Relaxed structures: P42/mnm GeO2(110) on Imma SiB3(010)

3 cells of GeO2(110) on 1 of SiB3(010), with [1-10] along [001]; the film is strained by −0.4% and −3.2% in the plane and +1.3% along its normal. The learned potential PET-MAD placed the film on the substrate, for up to three pairs of terminations. DFT then relaxed up to 6 Å on each side of the interface, with the rest of the substrate held and the rest of the film rigid, and the same atoms of each slab alone.

The interface (96 B, 36 Ge, 72 O and 32 Si atoms), relaxed in r2SCAN+rVV10:
236
Lattice="6.1996 0 0 0 8.3524 0 0 0 60.48" pbc="T T F"
Si 6.019 2.188 7.913
Si 3.727 2.213 8.318
Si 6.197 0.407 9.309
Si 3.08 4.143 9.267
B 3.143 0.926 9.802
B 6.157 3.218 9.797
B 3.129 7.538 9.933
B 6.153 4.951 9.966
B 1.695 0.028 10.271
B 1.396 4.169 10.277
B 4.74 4.168 10.38
B 4.545 8.35 10.377
B 2.136 1.465 11.221
B 0.97 2.712 11.219
B 0.944 5.649 11.19
B 2.117 6.888 11.179
B 4.059 6.876 11.246
B 4.071 1.456 11.283
B 5.23 2.706 11.298
B 5.238 5.648 11.254
B 1.428 4.192 12.096
B 1.664 8.346 12.089
B 4.812 4.184 12.185
B 4.476 8.328 12.179
B 3.067 0.897 12.643
B 0.03 3.274 12.643
B 0.025 5.107 12.645
B 3.06 7.417 12.633
Si 3.115 4.177 13.176
Si 6.176 8.349 13.172
Si 2.706 1.936 14.358
Si 0.394 2.24 14.358
Si 0.394 6.112 14.358
Si 2.706 6.417 14.358
Si 6.184 0 15.554
Si 3.116 4.176 15.554
B 3.084 0.926 16.08
B 0.016 3.25 16.08
B 0.016 5.103 16.08
B 3.084 7.426 16.08
B 1.681 0 16.625
B 4.488 0 16.56
B 1.419 4.176 16.625
B 4.812 4.176 16.56
B 2.137 1.463 17.514
B 4.062 1.463 17.474
B 0.963 2.713 17.514
B 5.237 2.713 17.474
B 0.963 5.639 17.514
B 5.237 5.639 17.474
B 2.137 6.89 17.514
B 4.062 6.89 17.474
B 1.712 0 18.428
B 4.519 0 18.363
B 1.388 4.176 18.428
B 4.781 4.176 18.363
B 3.116 0.926 18.908
B 6.184 3.25 18.908
B 6.184 5.103 18.908
B 3.116 7.426 18.908
Si 0.016 0 19.433
Si 3.084 4.176 19.433
Si 3.494 1.936 20.63
Si 5.806 2.24 20.63
Si 5.806 6.112 20.63
Si 3.494 6.417 20.63
Si 0.016 0 21.826
Si 3.084 4.176 21.826
B 3.116 0.926 22.351
B 6.184 3.25 22.351
B 6.184 5.103 22.351
B 3.116 7.426 22.351
B 1.712 0 22.831
B 1.388 4.176 22.831
B 4.519 0 22.896
B 4.781 4.176 22.896
B 2.137 1.463 23.745
B 0.963 2.713 23.745
B 0.963 5.639 23.745
B 2.137 6.89 23.745
B 4.062 1.463 23.785
B 5.237 2.713 23.785
B 5.237 5.639 23.785
B 4.062 6.89 23.785
B 1.681 0 24.634
B 1.419 4.176 24.634
B 4.488 0 24.699
B 4.812 4.176 24.699
B 3.084 0.926 25.179
B 0.016 3.25 25.179
B 0.016 5.103 25.179
B 3.084 7.426 25.179
Si 6.184 0 25.704
Si 3.116 4.176 25.704
Si 2.706 1.936 26.901
Si 0.394 2.24 26.901
Si 0.394 6.112 26.901
Si 2.706 6.417 26.901
Si 3.102 4.197 28.072
Si 6.16 8.341 28.12
B 6.194 3.286 28.541
B 3.059 0.894 28.621
B 0.002 5.138 28.637
B 3.066 7.416 28.697
B 1.406 4.186 29.114
B 4.793 4.199 29.057
B 4.474 0.007 29.162
B 1.646 8.348 29.206
B 0.933 2.682 29.932
B 5.216 2.687 29.883
B 2.103 1.471 30.016
B 4.029 1.485 29.98
B 0.977 5.622 30.084
B 5.213 5.631 30.057
B 4.06 6.945 30.136
B 2.1 6.933 30.151
B 4.716 4.084 30.839
B 1.438 4.091 30.91
B 4.49 0.144 31.042
B 1.659 0.099 31.081
B 6.164 3.326 31.154
B 3.078 1.105 31.435
B 6.197 4.968 31.419
B 3.07 7.511 31.549
Si 3.088 3.675 31.974
Si 6.172 8.34 32.239
Si 3.37 5.921 32.809
Si 5.674 6.17 32.81
O 0.08 0.473 34.061
O 0.097 3.321 34.256
O 0.175 6.047 34.36
Ge 3.148 6.061 35.084
Ge 0.096 1.909 35.315
O 2.03 1.877 35.385
O 4.359 1.876 35.37
O 4.394 7.515 35.441
Ge 0.092 4.599 35.545
O 4.388 4.643 35.511
Ge 0.092 7.486 35.52
O 1.986 7.53 35.469
O 1.992 4.631 35.559
Ge 3.201 0.494 35.733
Ge 3.199 3.291 35.694
O 0.088 0.562 36.642
O 0.091 6.071 36.748
O 0.088 3.227 36.769
O 3.202 0.523 37.515
O 3.205 3.243 37.503
O 3.196 6.08 37.468
Ge 0.098 0.508 38.696
O 1.309 1.884 38.691
O 5.09 1.884 38.704
Ge 0.098 3.281 38.665
O 1.305 4.672 38.681
Ge 3.198 4.71 38.669
O 5.092 4.673 38.689
Ge 0.098 6.07 38.657
Ge 3.199 7.422 38.689
O 1.299 7.479 38.664
O 5.098 7.479 38.672
Ge 3.2 1.892 38.772
O 3.198 0.497 39.923
O 3.198 3.281 39.923
O 3.198 6.066 39.923
O 0.1 0.497 40.622
O 0.1 3.281 40.622
O 0.1 6.066 40.622
Ge 3.198 0.497 41.849
Ge 0.098 1.889 41.849
O 1.992 1.885 41.849
O 4.403 1.894 41.846
Ge 3.198 3.281 41.849
Ge 0.098 4.674 41.849
O 1.992 4.67 41.849
O 4.403 4.678 41.846
Ge 3.198 6.065 41.849
Ge 0.098 7.458 41.849
O 1.992 7.454 41.849
O 4.403 7.462 41.846
O 0.098 0.497 43.075
O 0.098 3.281 43.075
O 0.098 6.066 43.075
O 3.199 0.497 43.773
O 3.199 3.281 43.773
O 3.199 6.066 43.773
Ge 0.098 0.497 45.001
O 1.303 1.894 44.998
Ge 3.198 1.889 45
O 5.092 1.885 45
Ge 0.098 3.281 45.001
O 1.303 4.678 44.998
Ge 3.198 4.674 45
O 5.092 4.67 45
Ge 0.098 6.065 45.001
O 1.303 7.462 44.998
Ge 3.198 7.458 45
O 5.092 7.454 45
O 3.198 0.497 46.226
O 3.198 3.281 46.226
O 3.198 6.066 46.226
O 0.1 0.497 46.925
O 0.1 3.281 46.925
O 0.1 6.066 46.925
Ge 0.098 1.889 48.097
Ge 0.098 4.673 48.097
Ge 0.098 7.457 48.097
Ge 3.199 0.497 48.218
O 1.979 1.889 48.155
O 4.418 1.889 48.152
Ge 3.199 3.281 48.218
O 1.979 4.673 48.155
O 4.418 4.673 48.152
Ge 3.199 6.065 48.218
O 1.979 7.458 48.155
O 4.418 7.457 48.152
O 0.098 0.497 49.348
O 0.098 3.281 49.348
O 0.098 6.065 49.348
O 3.202 0.496 50.105
O 3.202 3.28 50.105
O 3.202 6.064 50.105
Ge 0.098 0.496 51.148
Ge 0.098 3.28 51.148
Ge 0.098 6.064 51.148
O 1.25 1.889 51.449
O 1.25 4.673 51.449
O 1.25 7.457 51.449
Ge 3.199 1.889 51.473
O 5.147 1.889 51.454
Ge 3.199 4.673 51.473
O 5.147 4.673 51.454
Ge 3.199 7.457 51.473
O 5.147 7.457 51.454
O 3.196 0.496 52.574
O 3.196 3.281 52.574
O 3.196 6.065 52.574

The strained slab of P42/mnm GeO2(110) alone (36 Ge and 72 O atoms), relaxed in r2SCAN+rVV10:
108
Lattice="6.1996 0 0 0 8.3524 0 0 0 32" pbc="T T F"
O 0.101 0.459 6.846
O 0.101 3.243 6.845
O 0.101 6.027 6.846
Ge 0.101 1.851 7.939
Ge 0.101 4.635 7.939
Ge 0.101 7.419 7.94
O 2.046 1.851 7.985
O 4.355 1.851 7.983
O 2.046 4.635 7.985
O 4.355 4.635 7.983
O 2.046 7.419 7.984
O 4.355 7.419 7.983
Ge 3.201 0.459 8.272
Ge 3.201 3.243 8.272
Ge 3.201 6.027 8.272
O 0.1 0.459 9.318
O 0.1 3.243 9.318
O 0.1 6.027 9.318
O 3.201 0.458 10.074
O 3.201 3.243 10.074
O 3.201 6.027 10.074
Ge 0.101 0.458 11.196
Ge 0.101 3.243 11.196
Ge 0.101 6.027 11.196
O 1.321 1.851 11.27
Ge 3.201 1.851 11.324
O 5.081 1.85 11.271
O 1.321 4.635 11.269
Ge 3.201 4.635 11.324
O 5.08 4.635 11.271
O 1.321 7.419 11.27
Ge 3.201 7.419 11.324
O 5.081 7.419 11.271
O 3.2 0.458 12.499
O 3.2 3.243 12.499
O 3.2 6.027 12.499
O 0.102 0.458 13.197
O 0.102 3.243 13.197
O 0.102 6.027 13.197
Ge 3.201 0.458 14.425
O 1.995 1.847 14.424
Ge 0.101 1.851 14.424
O 4.406 1.855 14.421
Ge 3.201 3.242 14.425
Ge 0.101 4.635 14.424
O 1.995 4.631 14.424
O 4.406 4.639 14.421
Ge 3.201 6.026 14.425
Ge 0.101 7.419 14.424
O 1.995 7.415 14.424
O 4.406 7.423 14.421
O 0.1 0.458 15.65
O 0.1 3.243 15.65
O 0.1 6.027 15.65
O 3.202 0.458 16.349
O 3.202 3.243 16.349
O 3.202 6.027 16.349
Ge 0.101 0.458 17.576
O 5.095 1.847 17.576
O 1.306 1.855 17.573
Ge 3.201 1.851 17.576
Ge 0.101 3.242 17.576
O 1.306 4.639 17.573
Ge 3.201 4.635 17.576
O 5.095 4.631 17.576
Ge 0.101 6.026 17.576
O 1.306 7.423 17.573
Ge 3.201 7.419 17.576
O 5.095 7.415 17.576
O 3.2 0.458 18.802
O 3.2 3.243 18.802
O 3.2 6.027 18.802
O 0.102 0.458 19.5
O 0.102 3.243 19.5
O 0.102 6.027 19.5
Ge 0.101 1.85 20.672
O 1.982 1.85 20.731
O 4.421 1.85 20.727
Ge 0.101 4.634 20.672
O 1.982 4.635 20.731
O 4.421 4.634 20.727
Ge 0.101 7.418 20.672
O 1.982 7.419 20.731
O 4.421 7.418 20.727
Ge 3.201 0.458 20.794
Ge 3.201 3.242 20.794
Ge 3.201 6.026 20.794
O 0.101 0.458 21.924
O 0.101 3.242 21.924
O 0.101 6.026 21.924
O 3.205 0.457 22.681
O 3.205 3.241 22.681
O 3.205 6.025 22.681
Ge 0.101 0.457 23.724
Ge 0.101 3.241 23.724
Ge 0.101 6.025 23.724
O 1.253 1.85 24.024
Ge 3.202 1.85 24.048
O 5.15 1.85 24.029
O 1.253 4.634 24.024
Ge 3.202 4.634 24.048
O 5.15 4.634 24.029
O 1.253 7.418 24.024
Ge 3.202 7.418 24.048
O 5.15 7.418 24.029
O 3.199 0.458 25.149
O 3.199 3.242 25.149
O 3.199 6.026 25.149
